Relaxed structures: amorphous SiO2/HfO2 with an oxide layer of 50% Ti and 50% W

Each slab has the added oxide between SiO2 below and HfO2 above. Learned potentials melted, quenched and relaxed it. DFT then relaxed only its middle, for up to 12 steps.

A slab (Hf24O116Si24Ti4W4), relaxed in r2SCAN:
172
Lattice="10.5 0 0 0 10.5 0 0 0 30" pbc="T T F"
O 2.996 5.014 5.13
O 5.366 3.873 5.53
O 5.246 6.572 5.47
Si 4.455 5.193 5.832
O 0.257 4.085 6.094
O 7.318 8.254 6.065
Si 1.819 4.564 6.197
O 7.016 1.911 6.269
O 10.146 8.079 6.419
Si 5.887 7.631 6.555
O 3.101 0.407 6.651
O 2.465 3.141 6.718
Si 5.922 2.995 6.79
O 4.772 8.794 6.808
O 1.563 6.036 6.861
Si 8.675 8.676 6.903
O 8.685 10.321 6.952
O 2.119 8.527 7.237
Si 8.118 1.306 7.303
Si 0.922 7.451 7.3
Si 3.167 1.871 7.399
O 9.255 2.443 7.414
Si 3.418 9.474 7.384
O 4.739 2.2 7.547
Si 10.026 3.853 7.547
O 4.248 5.209 7.49
O 6.521 4.073 7.881
O 9.201 5.213 7.948
O 6.17 6.789 7.928
O 8.483 7.932 8.328
Si 5.619 5.339 8.401
O 7.323 1.287 8.718
O 0.644 3.569 8.701
Si 9.276 6.598 8.847
O 0.328 7.123 8.793
O 2.486 1.594 8.854
O 3.622 9.763 8.986
Si 2.887 0.405 9.876
O 5.328 5.23 9.956
Si 1.051 3.962 10.242
O 2.108 5.229 10.248
O 8.511 6.305 10.224
Si 7.476 0.895 10.251
O 8.856 0.06 10.489
O 1.582 10.297 10.591
O 6.27 10.44 10.785
O 7.348 2.316 11.026
O 10.219 4.538 10.993
O 3.864 0.849 11.083
O 2.239 7.846 11.218
O 1.572 2.835 11.318
Si 2.382 6.254 11.495
Si 5.327 5.385 11.56
Si 8.022 6.768 11.691
O 8.043 8.353 11.796
Si 1.527 9.205 11.784
Si 8.988 9.642 11.838
Si 5.149 0.303 11.886
O 3.88 5.925 12.027
O 6.487 6.404 11.982
O 10.458 9.039 12.092
O 5.679 3.989 12.278
Si 6.621 2.7 12.425
Si 10.329 5.137 12.508
O 1.234 5.965 12.618
O 9.004 6.021 12.76
O 5.645 1.484 12.867
O 4.83 9.541 12.868
O 8.374 0.09 12.985
Ti 1.192 2.531 13.149
O 2.29 9.721 13.129
O 7.832 2.822 13.494
O 0.079 3.915 13.545
O 0.027 1.257 13.551
Ti 8.8 1.433 14.125
O 2.958 7.495 14.243
W 3.725 9.088 14.316
O 2.407 2.367 14.498
O 0.076 7.096 15.201
O 5.134 8.46 15.236
O 7.563 0.332 15.267
O 2.297 4.676 15.569
Hf 1.878 6.52 15.754
O 3.016 10.022 15.826
O 9.244 2.404 15.87
Si 2.569 3.12 15.943
O 6.807 3.618 15.996
O 4.106 3.003 16.485
O 5.071 5.801 16.514
O 9.025 5.149 16.598
O 7.462 7.309 16.741
Hf 9.512 7.146 16.815
W 7.486 0.003 16.988
W 8.359 3.531 16.953
Ti 5.715 7.524 16.958
O 3.237 7.728 16.955
O 1.587 2.593 17.125
Ti 5.337 4.176 17.127
O 0.837 8.766 17.243
O 6.01 9.622 17.299
O 8.923 9.441 17.388
O 0.906 6.148 17.497
W 2.584 9.327 17.578
O 7.513 1.621 17.705
O 6.955 4.139 18.325
O 1.395 0.212 18.564
O 9.539 3.408 18.552
O 3.81 10.222 18.583
O 5.317 7.425 18.751
Hf 0.906 2.202 18.946
O 9.769 7.441 18.934
O 4.528 4.257 18.997
Hf 10.321 9.564 19.026
O 9.528 0.853 19.336
O 2.369 8.128 19.311
Hf 1.183 6.344 19.439
O 1.365 4.249 19.544
O 6.222 0.798 19.839
O 2.697 2.062 20.018
Hf 6.303 4.255 20.207
Hf 4.362 0.721 20.324
Hf 4.163 7.532 20.34
O 7.92 9.254 20.306
O 7.866 5.615 20.432
Hf 3.25 3.992 20.509
Hf 9.428 4.077 20.486
Hf 8.002 0.795 20.632
O 2.774 6.008 20.612
O 7.769 2.875 20.706
Hf 8.675 7.489 20.65
O 10.435 9.038 20.941
O 0.021 2.517 21.017
O 4.997 2.702 21.027
O 5.245 5.835 21.04
O 10.342 5.957 20.973
O 4.763 9.356 21.031
O 3.858 0.668 22.631
O 9.109 0.668 22.62
O 3.859 4.147 22.629
O 9.11 4.146 22.621
O 3.872 7.657 22.626
O 9.123 7.657 22.616
O 1.139 0.659 22.826
O 6.387 0.659 22.826
O 1.139 4.152 22.827
O 6.388 4.152 22.825
O 1.15 7.655 22.817
O 6.398 7.656 22.814
Hf 0.023 2.405 23.11
Hf 5.271 2.406 23.117
Hf 0.035 5.903 23.103
Hf 5.283 5.905 23.108
Hf 0.035 9.406 23.102
Hf 5.282 9.406 23.11
Hf 2.613 0.656 24.217
Hf 7.866 0.657 24.209
Hf 2.614 4.152 24.216
Hf 7.866 4.152 24.209
Hf 2.62 7.654 24.21
Hf 7.872 7.655 24.202
O 1.465 2.405 24.64
O 3.909 2.408 24.598
O 6.718 2.407 24.638
O 9.159 2.407 24.589
O 1.476 5.908 24.634
O 3.917 5.904 24.58
O 6.727 5.91 24.63
O 9.167 5.904 24.572
O 1.475 9.402 24.633
O 3.917 9.408 24.582
O 6.728 9.403 24.632
O 9.168 9.409 24.571

A slab (Hf24O116Si24Ti4W4), relaxed in r2SCAN:
172
Lattice="10.5 0 0 0 10.5 0 0 0 30" pbc="T T F"
O 10.183 8.895 5.226
O 0.717 1.18 5.449
O 9.416 6.224 5.497
O 10.373 3.712 5.575
O 7.665 4.291 5.846
O 4.187 0.811 5.944
Si 0.645 10.102 5.921
O 5.076 3.48 5.989
Si 9.2 7.764 5.992
O 7.568 8.087 6.045
O 2.51 2.918 6.126
O 2.205 9.547 6.077
Si 9.216 4.729 6.151
Si 0.905 2.618 6.252
O 4.89 8.663 6.399
Si 3.995 2.358 6.518
Si 6.223 4.49 6.594
O 5.842 6.102 6.556
Si 3.746 9.859 6.617
Si 6.169 7.696 6.854
O 10.27 10.38 7.254
O 9.73 7.758 7.527
O 9.373 4.705 7.781
O 0.59 2.769 7.872
O 4.166 2.169 8.138
O 6.368 3.982 8.122
O 3.679 10.112 8.237
Si 9.988 9.17 8.268
O 6.127 0.39 8.419
O 6.428 7.874 8.478
Si 10.389 3.931 8.793
Si 4.596 0.791 8.9
O 0.977 9.071 8.888
O 8.571 9.499 8.945
Si 7.458 0.12 9.42
O 0.963 4.975 9.451
O 7.948 1.632 9.647
Si 6.339 4.367 9.674
O 10.071 2.94 10.021
O 5.761 5.835 9.959
Si 6.169 7.394 10.036
O 7.86 4.211 10.213
O 4.076 0.876 10.416
Si 8.583 2.807 10.529
O 5.484 3.291 10.549
Si 0.936 8.624 10.496
O 1.207 7.083 10.885
O 7.585 7.515 10.854
O 4.964 8.175 10.862
Si 1.248 5.452 11.002
O 9.918 8.92 11.037
O 7.338 10.044 10.953
O 2.018 9.614 11.121
Si 2.941 0.39 11.499
Si 8.348 8.823 11.458
O 2.726 5.141 11.691
O 1.958 1.611 11.908
O 0.258 4.589 11.943
O 8.78 2.583 12.121
Si 5.559 3.16 12.163
Si 4.623 8.678 12.402
O 3.953 10.151 12.563
Ti 0.717 2.827 12.674
O 6.407 1.899 12.808
O 4.114 3.197 12.798
O 6.671 4.244 12.755
Si 3.101 4.425 13.111
O 6.071 8.637 13.113
O 8.451 8.907 13.091
Si 7.627 2.984 13.235
O 3.8 7.672 13.362
O 1.838 3.725 13.821
O 0.025 1.935 13.995
O 3.843 5.303 14.226
W 7.164 9.429 14.39
O 7.992 0.5 14.583
O 8.352 3.16 14.625
Si 4.027 6.82 14.735
O 5.576 10.251 14.945
O 10.44 10.08 15.049
O 5.452 6.887 15.538
Hf 9.312 1.659 15.554
O 5.996 2.749 15.569
Ti 4.913 1.315 15.685
O 3.175 2.17 15.735
O 2.924 7.22 15.831
O 7.58 8.446 15.835
O 0.251 7.606 16.498
O 7.44 5.144 16.616
W 10.466 9.391 16.638
O 0.495 2.352 16.671
O 1.885 4.808 16.753
W 2.09 3.047 16.855
O 8.181 2.449 17.147
W 6.792 3.625 17.059
Ti 6.26 7.55 17.052
O 9.011 10.407 17.185
O 5.03 0.963 17.349
O 1.456 10.127 17.272
Hf 1.887 6.822 17.423
O 4.978 8.682 17.363
O 4.952 4.118 17.458
O 2.491 2.87 18.606
O 6.227 6.475 18.703
O 2.614 8.203 18.724
O 7.107 8.789 18.737
Hf 5.184 10.014 18.846
O 0.444 6.27 18.91
O 10.219 8.821 18.888
O 6.841 3.65 19.079
O 3.106 5.697 19.101
O 6.795 0.758 19.193
O 10.398 0.822 19.234
O 3.325 0.356 19.294
Hf 5.047 4.907 19.269
Hf 8.594 10.223 19.3
Hf 1.503 9.955 19.409
O 10.265 3.827 19.494
Ti 1.318 4.739 19.717
Hf 6.849 7.535 20.45
O 4.919 8.601 20.358
Hf 6.591 2.189 20.55
O 4.782 3.353 20.527
Hf 3.232 7.39 20.52
Hf 10.208 7.435 20.493
Hf 3.274 1.997 20.569
Hf 10.445 2.23 20.616
O 8.535 8.856 20.807
O 8.524 1.341 20.944
O 8.485 6.299 20.934
O 1.49 8.6 20.907
O 1.734 3.399 20.969
O 5.036 6.151 21.015
O 1.544 0.866 21.062
O 5.053 0.927 21.062
O 1.445 6.058 21.099
O 3.265 2.098 22.69
O 6.764 2.095 22.69
O 10.271 2.1 22.691
O 3.264 7.347 22.688
O 6.768 7.344 22.686
O 10.275 7.349 22.689
O 3.262 4.82 22.886
O 6.764 4.817 22.883
O 10.265 4.82 22.883
O 3.266 10.07 22.889
O 6.765 10.067 22.884
O 10.267 10.07 22.888
Hf 1.516 0.685 23.176
Hf 5.014 0.684 23.175
Hf 8.514 0.682 23.175
Hf 1.514 5.937 23.172
Hf 5.012 5.932 23.168
Hf 8.513 5.932 23.171
Hf 3.261 3.347 24.275
Hf 6.762 3.346 24.275
Hf 10.265 3.349 24.275
Hf 3.265 8.596 24.275
Hf 6.765 8.594 24.273
Hf 10.268 8.598 24.277
O 1.515 2.055 24.648
O 5.013 2.05 24.648
O 8.511 2.051 24.646
O 1.515 7.303 24.649
O 5.016 7.299 24.642
O 8.516 7.301 24.642
O 1.511 4.498 24.701
O 5.013 4.492 24.696
O 8.513 4.493 24.697
O 1.517 9.746 24.705
O 5.017 9.74 24.7
O 8.513 9.742 24.701

A slab (Hf24O116Si24Ti4W4), relaxed in r2SCAN:
172
Lattice="10.5 0 0 0 10.5 0 0 0 30" pbc="T T F"
O 1.71 0.561 5.393
O 2.025 3.406 5.52
O 8.828 3.955 5.831
O 2.77 6.049 5.783
O 9.518 6.581 5.772
O 4.935 7.755 5.896
O 2.35 8.626 5.9
O 10.242 9.147 5.867
Si 1.447 2 6.114
O 10.325 1.927 6.236
Si 1.227 9.735 6.236
O 7.623 1.511 6.341
Si 3.375 7.465 6.351
O 7.717 8.217 6.447
Si 2.111 4.739 6.496
Si 8.882 2.516 6.608
Si 9.522 5.212 6.615
Si 9.323 7.994 6.555
Si 6.15 8.318 6.867
O 0.576 4.932 6.995
O 5.924 9.937 6.96
Si 6.875 0.625 7.507
O 2.175 1.933 7.571
O 3.033 4.495 7.792
O 1.116 10.161 7.826
O 8.635 5.38 7.983
O 3.365 7.484 7.976
O 9.944 7.774 8.061
O 8.842 2.826 8.206
O 5.944 7.46 8.247
O 8.086 10.448 8.352
O 5.98 1.523 8.5
Si 1.67 0.915 8.723
Si 8.258 4.146 8.958
Si 4.543 7.228 9.066
O 6.67 3.954 9.181
Si 3.465 4.531 9.355
O 4.557 5.702 9.539
Si 5.759 2.696 9.607
O 0.696 1.776 9.692
O 4.198 3.114 9.676
Si 10.026 7.884 9.664
O 2.559 0.032 9.795
Si 8.221 10.373 10.004
O 1.057 8.235 10.117
O 9.168 9.111 10.216
O 9.322 6.569 10.343
O 4.411 8.23 10.29
O 8.827 3.828 10.473
O 2.334 4.91 10.48
O 8.943 1.122 10.754
Si 1.763 9.536 10.839
O 6.833 10.112 10.824
Si 0.012 1.366 11.126
O 6.409 2.528 11.093
O 7.114 7.628 11.298
Si 8.149 6.436 11.487
Si 7.593 3.581 11.552
O 7.163 5.159 11.633
O 0.642 10.435 11.575
Si 4.025 8.093 11.856
Si 2.388 5.555 11.992
O 2.713 9.005 12.031
Si 6.766 9.016 12.035
O 3.651 6.559 12.203
O 1.028 6.464 12.315
O 0.315 2.357 12.364
O 4.438 0.751 12.522
O 5.285 8.687 12.692
O 8.977 6.563 12.869
O 7.988 3.061 13.023
O 2.388 4.408 13.095
O 7.836 9.35 13.201
W 0.035 6.601 13.894
Hf 1.235 3.054 13.955
W 4.465 1.095 14.173
O 5.672 2.517 14.326
O 2.888 2.04 14.397
Si 7.13 3.259 14.402
O 0.044 4.959 14.443
O 6.885 4.832 14.609
O 1.538 7.282 14.791
O 6.037 10.454 14.818
O 9.496 7.765 14.999
Ti 8.086 8.956 14.993
O 3.65 10.127 15.107
O 6.695 7.843 15.486
O 7.995 2.624 15.605
O 0.257 2.703 15.674
Ti 5.097 9.165 15.683
O 4.019 7.53 15.874
Hf 6.798 5.896 16.241
W 2.353 7.24 16.525
O 8.36 9.944 16.473
Ti 9.377 3.126 16.693
O 1.584 5.62 16.819
O 8.527 4.947 16.854
O 5.187 5.109 16.875
O 1.574 8.654 17.188
O 5.453 9.585 17.431
O 8.994 1.903 18.102
O 1.01 1.411 18.326
Hf 8.4 0.001 18.361
O 3.842 1.403 18.355
O 10.327 3.974 18.397
O 6.896 6.502 18.404
O 3.134 6.773 18.387
O 6.877 3.964 18.74
O 3.239 4.068 18.692
O 6.572 0.898 18.82
Hf 5.062 4.925 18.839
O 10.266 6.548 18.813
O 10.183 9.655 18.802
W 4.836 0.025 18.933
Hf 1.51 5.142 18.878
Hf 8.639 5.138 18.931
O 3.182 9.565 18.903
Ti 1.411 10.309 18.909
O 8.092 8.893 19.703
Hf 10.335 2.344 19.898
O 5.143 8.87 20.037
Hf 3.196 2.512 20.076
Hf 7.008 2.506 20.125
Hf 6.685 7.559 20.113
Hf 3.163 7.809 20.129
Hf 10.031 7.991 20.102
O 5.061 3.37 20.285
O 1.434 3.558 20.316
O 1.389 8.766 20.334
O 8.717 3.647 20.365
O 8.616 1.056 20.489
O 4.984 6.28 20.455
O 4.791 0.865 20.612
O 1.59 0.951 20.558
O 1.777 6.235 20.562
O 8.434 6.424 20.586
O 3.272 2.181 22.203
O 6.772 2.188 22.208
O 10.266 2.185 22.197
O 3.281 7.429 22.198
O 6.787 7.436 22.202
O 10.271 7.431 22.193
O 3.277 4.902 22.399
O 6.776 4.908 22.405
O 10.276 4.902 22.395
O 3.279 10.154 22.39
O 6.777 10.158 22.397
O 10.274 10.157 22.387
Hf 1.525 0.769 22.676
Hf 5.027 0.772 22.689
Hf 8.525 0.776 22.682
Hf 1.526 6.015 22.68
Hf 5.027 6.02 22.687
Hf 8.529 6.024 22.684
Hf 3.273 3.431 23.79
Hf 6.774 3.438 23.795
Hf 10.273 3.432 23.786
Hf 3.279 8.683 23.781
Hf 6.782 8.686 23.787
Hf 10.277 8.684 23.777
O 1.527 7.388 24.146
O 1.518 2.135 24.151
O 5.02 2.138 24.164
O 8.525 2.143 24.16
O 1.524 4.579 24.214
O 5.021 4.581 24.219
O 8.526 4.586 24.215
O 5.032 7.388 24.157
O 8.537 7.392 24.159
O 1.528 9.829 24.201
O 5.027 9.829 24.211
O 8.53 9.836 24.209

A slab (Hf24O116Si24Ti4W4), relaxed in r2SCAN:
172
Lattice="10.5 0 0 0 10.5 0 0 0 30" pbc="T T F"
O 8.546 9.016 5.234
O 9.991 1.163 5.431
O 8.214 6.169 5.464
O 1.482 3.083 5.859
O 9.409 3.753 5.877
Si 7.879 7.685 5.997
Si 9.007 10.452 5.986
O 6.736 4.058 6.06
O 2.165 5.665 6.143
O 7.59 0.715 6.202
Si 10.462 2.546 6.22
O 6.249 7.796 6.153
Si 8.198 4.75 6.306
O 3.49 7.952 6.446
O 4.088 3.887 6.48
Si 2.477 4.132 6.627
O 5.176 10.099 6.669
Si 4.969 8.501 6.891
Si 2.273 7.023 7.041
Si 5.566 3.624 7.108
O 0.841 7.789 7.09
Si 6.334 0.602 7.221
O 9.816 9.944 7.311
O 5.664 2.043 7.421
O 8.616 7.689 7.435
O 10.492 2.224 7.803
Si 10.016 8.405 7.811
O 8.33 4.993 7.923
O 2.137 4.033 8.212
O 5.89 4.426 8.507
O 4.992 8.235 8.479
O 6.987 0.029 8.586
O 2.608 6.528 8.566
Si 7.31 4.896 9.187
Si 1.818 5.231 9.247
Si 10.324 1.688 9.306
O 0.15 8.569 9.34
O 2.923 9.297 9.482
O 0.896 0.532 9.621
O 8.767 1.426 9.648
O 0.201 5.434 9.552
O 7.031 6.456 9.579
Si 4.186 8.316 9.887
Si 1.356 9.528 9.966
Si 7.515 0.503 10.096
O 0.202 2.961 10.214
O 8.285 4.234 10.307
Si 9.914 4.332 10.482
O 2.413 4.929 10.704
O 5.582 8.486 10.791
O 3.543 7.194 10.87
Si 6.535 7.155 10.947
O 6.356 1.266 11.019
O 8.194 9.852 11.011
O 1.54 9.31 11.547
O 5.827 5.91 11.654
Si 2.844 6.062 11.779
O 7.766 7.488 11.895
O 10.155 4.51 12.101
Si 8.456 8.877 12.289
Si 5.718 1.868 12.427
O 5.91 3.486 12.448
O 1.62 6.819 12.525
O 9.878 1.612 12.62
O 9.948 8.423 12.625
Si 1.04 8.331 12.717
Si 5.364 4.965 12.828
O 3.737 5.193 12.825
O 4.163 1.71 12.86
W 10.22 3.124 13.338
O 1.556 2.712 13.561
O 7.839 9.451 13.648
O 6.53 1.181 13.693
O 8.446 3.264 13.968
O 1.496 8.892 14.167
Ti 3.161 2.366 14.318
O 5.851 5.447 14.296
Si 6.865 10.295 14.6
O 0.016 3.932 15.086
O 5.65 9.485 15.203
Ti 7.463 2.481 15.276
O 10.442 0.346 15.423
O 3.42 3.987 15.429
O 5.889 3.278 15.503
O 3.166 1.22 15.613
O 10.137 7.514 15.622
O 7.705 0.618 15.744
W 0.459 9.127 15.737
W 4.9 4.907 15.868
O 4.299 6.646 15.979
O 7.216 7.641 16.515
O 8.509 2.803 16.708
Hf 5.311 8.18 16.802
W 10.322 4.275 16.877
O 8.983 5.501 16.936
O 1.632 9.179 17.037
O 1.177 5.374 17.077
O 9.418 9.314 17.068
Hf 9.419 0.923 17.208
Ti 8.848 7.473 17.186
O 0.435 2.437 17.258
Ti 3.821 0.797 17.39
O 5.51 4.92 17.553
O 4.247 9.613 17.581
O 5.326 1.688 17.705
O 2.536 0.819 18.691
O 8.045 0.822 18.749
O 5.341 7.53 18.799
O 0.057 7.555 18.814
O 0.08 0.455 18.881
O 10.319 4.166 18.869
O 8.053 7.241 18.898
O 2.56 7.389 18.892
O 2.438 4.054 18.984
Hf 6.651 2.302 19.139
O 7.567 4.075 19.074
Hf 1.427 9.245 19.241
Hf 1.259 2.329 19.316
Hf 1.236 5.83 19.259
Hf 6.549 5.886 19.274
O 5.142 2.74 20.225
Hf 3.843 7.425 20.397
Hf 9.121 0.44 20.529
O 5.01 5.646 20.495
Hf 9.217 7.625 20.549
O 10.214 2.314 20.618
Hf 3.712 3.952 20.586
Hf 9.065 4.065 20.556
O 10.301 5.791 20.729
O 10.474 9.276 20.689
O 2.697 9.097 20.781
O 7.747 2.206 20.942
O 2.515 5.857 20.929
O 7.935 9.281 20.949
O 2.38 2.46 20.989
O 7.74 5.823 20.976
O 3.709 0.532 22.625
O 8.961 0.535 22.634
O 3.708 4.036 22.627
O 8.958 4.038 22.634
O 3.71 7.535 22.626
O 8.961 7.534 22.633
O 1.181 0.54 22.825
O 6.433 0.542 22.825
O 1.18 4.039 22.822
O 6.433 4.041 22.825
O 1.182 7.538 22.824
O 6.434 7.541 22.827
Hf 2.296 2.29 23.11
Hf 7.547 2.29 23.117
Hf 2.296 5.789 23.11
Hf 7.548 5.79 23.119
Hf 2.297 9.289 23.111
Hf 7.549 9.29 23.118
Hf 4.96 0.538 24.211
Hf 10.213 0.539 24.217
Hf 4.961 4.039 24.211
Hf 10.213 4.039 24.216
Hf 4.961 7.539 24.212
Hf 10.213 7.538 24.216
O 0.859 2.29 24.638
O 3.666 2.287 24.581
O 6.107 2.289 24.639
O 8.917 2.29 24.59
O 0.861 5.788 24.637
O 3.668 5.79 24.582
O 6.107 5.789 24.639
O 8.918 5.791 24.592
O 0.859 9.29 24.637
O 3.667 9.287 24.583
O 6.107 9.291 24.638
O 8.919 9.286 24.591

A slab (Hf24O116Si24Ti4W4), relaxed in r2SCAN:
172
Lattice="10.5 0 0 0 10.5 0 0 0 30" pbc="T T F"
O 1.194 2.421 5.237
O 9.444 0.815 5.596
O 1.853 4.984 5.62
O 3.773 2.955 5.662
O 1.628 7.661 5.715
O 3.962 6.274 5.941
O 5.391 8.342 5.871
O 7.312 9.922 5.896
O 5.031 0.62 6.011
Si 2.246 3.444 5.955
O 1.341 10.381 6.016
Si 0.433 1.247 6.059
O 9.752 8.802 6.185
Si 2.404 6.354 6.31
O 6.418 5.698 6.442
Si 8.786 10.09 6.448
Si 0.856 8.887 6.453
Si 5.823 9.786 6.484
Si 4.861 2.137 6.569
O 6.269 3.005 6.581
Si 5.295 6.881 6.585
Si 6.443 4.4 7.434
O 0.125 1.775 7.562
O 2.088 3.343 7.554
O 2.34 6.485 7.939
O 4.353 1.982 8.12
O 1.108 8.76 8.051
O 5.719 9.681 8.113
O 8.699 10.322 8.064
O 5.27 7.155 8.186
O 5.158 4.375 8.43
Si 0.986 2.712 8.542
O 7.704 4.504 8.465
Si 1.553 7.498 8.952
Si 5.941 8.342 9.042
Si 4.6 3.079 9.249
O 0.121 3.906 9.189
O 7.534 8.356 9.293
Si 8.178 9.854 9.506
O 0.401 6.597 9.605
O 1.245 1.659 9.751
O 3.206 3.095 10.034
O 7.117 0.459 10.063
Si 7.826 4.452 10.127
O 2.449 8.189 10.165
Si 0.165 5.132 10.257
O 5.559 2.488 10.387
O 5.205 8.338 10.426
O 8.086 2.892 10.523
O 9.108 5.237 10.725
Si 2.482 1.773 10.765
O 9.116 9.667 10.808
O 3.028 0.261 10.927
Si 6.929 1.83 10.877
O 6.468 5.011 10.874
O 1.338 4.862 11.357
Si 2.716 9.22 11.431
Si 5.436 8.282 12.016
O 3.992 4.661 12.135
O 2.286 2.481 12.2
Si 5.544 5.193 12.229
Si 2.438 4.116 12.339
O 6.85 9.041 12.331
Si 8.467 9.337 12.281
O 3.995 8.901 12.443
O 1.416 9.13 12.391
O 6.82 1.672 12.485
O 5.52 6.774 12.557
O 9.315 8.095 12.833
O 8.757 0.156 13.236
O 6.345 4.483 13.46
Ti 0.393 8.379 13.722
Si 7.627 1.189 13.797
O 1.933 4.321 13.848
O 9.269 4.749 14.076
O 0.859 6.794 14.212
Ti 7.654 4.566 14.707
O 6.652 0.294 14.759
O 8.098 2.446 14.752
Hf 0.55 4.918 15.056
O 7.597 6.53 15.092
O 1.611 9.416 15.086
O 9.585 8.732 15.318
O 4.275 10.37 15.586
O 3.879 7.738 15.703
O 5.276 2.487 16.08
W 8.767 7.396 16.13
O 10.381 3.288 16.223
W 2.909 9.356 16.223
W 5.769 0.886 16.324
O 5.025 5.381 16.274
O 2.225 5.262 16.382
O 10.018 6.218 16.527
Ti 8.779 2.74 16.7
O 7.765 4.204 16.695
W 3.647 6.215 16.821
O 7.585 1.08 17.083
O 2.414 0.102 17.467
O 7.812 8.102 17.482
O 2.62 7.998 17.623
O 5.291 0.398 18.018
O 8.752 2.701 18.731
O 3.657 5.734 18.658
O 10.417 8.376 18.81
Hf 7.273 0.952 19.128
O 0.958 2.627 19.063
O 3.471 2.682 19.06
O 6.227 2.711 19.113
O 8.746 5.983 19.091
O 6.23 6.071 19.116
O 1.071 5.968 19.18
Ti 1.588 7.849 19.189
Hf 2.255 1.015 19.304
Hf 7.488 4.362 19.34
Hf 2.227 4.289 19.453
Hf 7.537 7.63 19.459
O 6.722 9.497 19.462
O 1.707 9.634 19.781
O 9.036 0.592 20.158
O 3.81 7.953 20.216
Hf 10.05 2.522 20.506
Hf 4.784 6.147 20.537
O 3.79 0.69 20.576
Hf 4.852 2.623 20.583
Hf 10.087 6.039 20.606
Hf 5.014 9.535 20.619
Hf 10.311 9.517 20.603
O 8.883 4.204 20.821
O 3.628 4.437 20.882
O 8.939 7.893 20.866
O 6.236 0.951 21.027
O 6.187 4.349 21.026
O 0.903 0.977 21.066
O 0.911 4.254 21.053
O 0.967 7.668 21.108
O 6.17 7.711 21.116
O 5.026 2.563 22.715
O 10.276 2.565 22.714
O 5.025 6.066 22.714
O 10.275 6.066 22.712
O 5.025 9.564 22.713
O 10.275 9.567 22.712
O 2.304 2.558 22.91
O 7.554 2.559 22.911
O 2.304 6.056 22.909
O 7.554 6.057 22.912
O 2.304 9.558 22.909
O 7.554 9.558 22.909
Hf 1.19 0.808 23.198
Hf 6.441 0.807 23.197
Hf 1.191 4.308 23.198
Hf 6.441 4.309 23.199
Hf 1.192 7.808 23.196
Hf 6.441 7.808 23.198
Hf 3.777 2.557 24.3
Hf 9.028 2.558 24.299
Hf 3.776 6.057 24.299
Hf 9.027 6.058 24.298
Hf 3.777 9.556 24.298
Hf 9.027 9.557 24.298
O 2.632 0.807 24.724
O 5.072 0.809 24.67
O 7.882 0.808 24.722
O 10.322 0.812 24.671
O 2.631 4.306 24.724
O 5.072 4.312 24.671
O 7.882 4.308 24.726
O 10.322 4.313 24.668
O 2.631 7.806 24.722
O 5.072 7.812 24.671
O 7.882 7.808 24.723
O 10.323 7.813 24.669
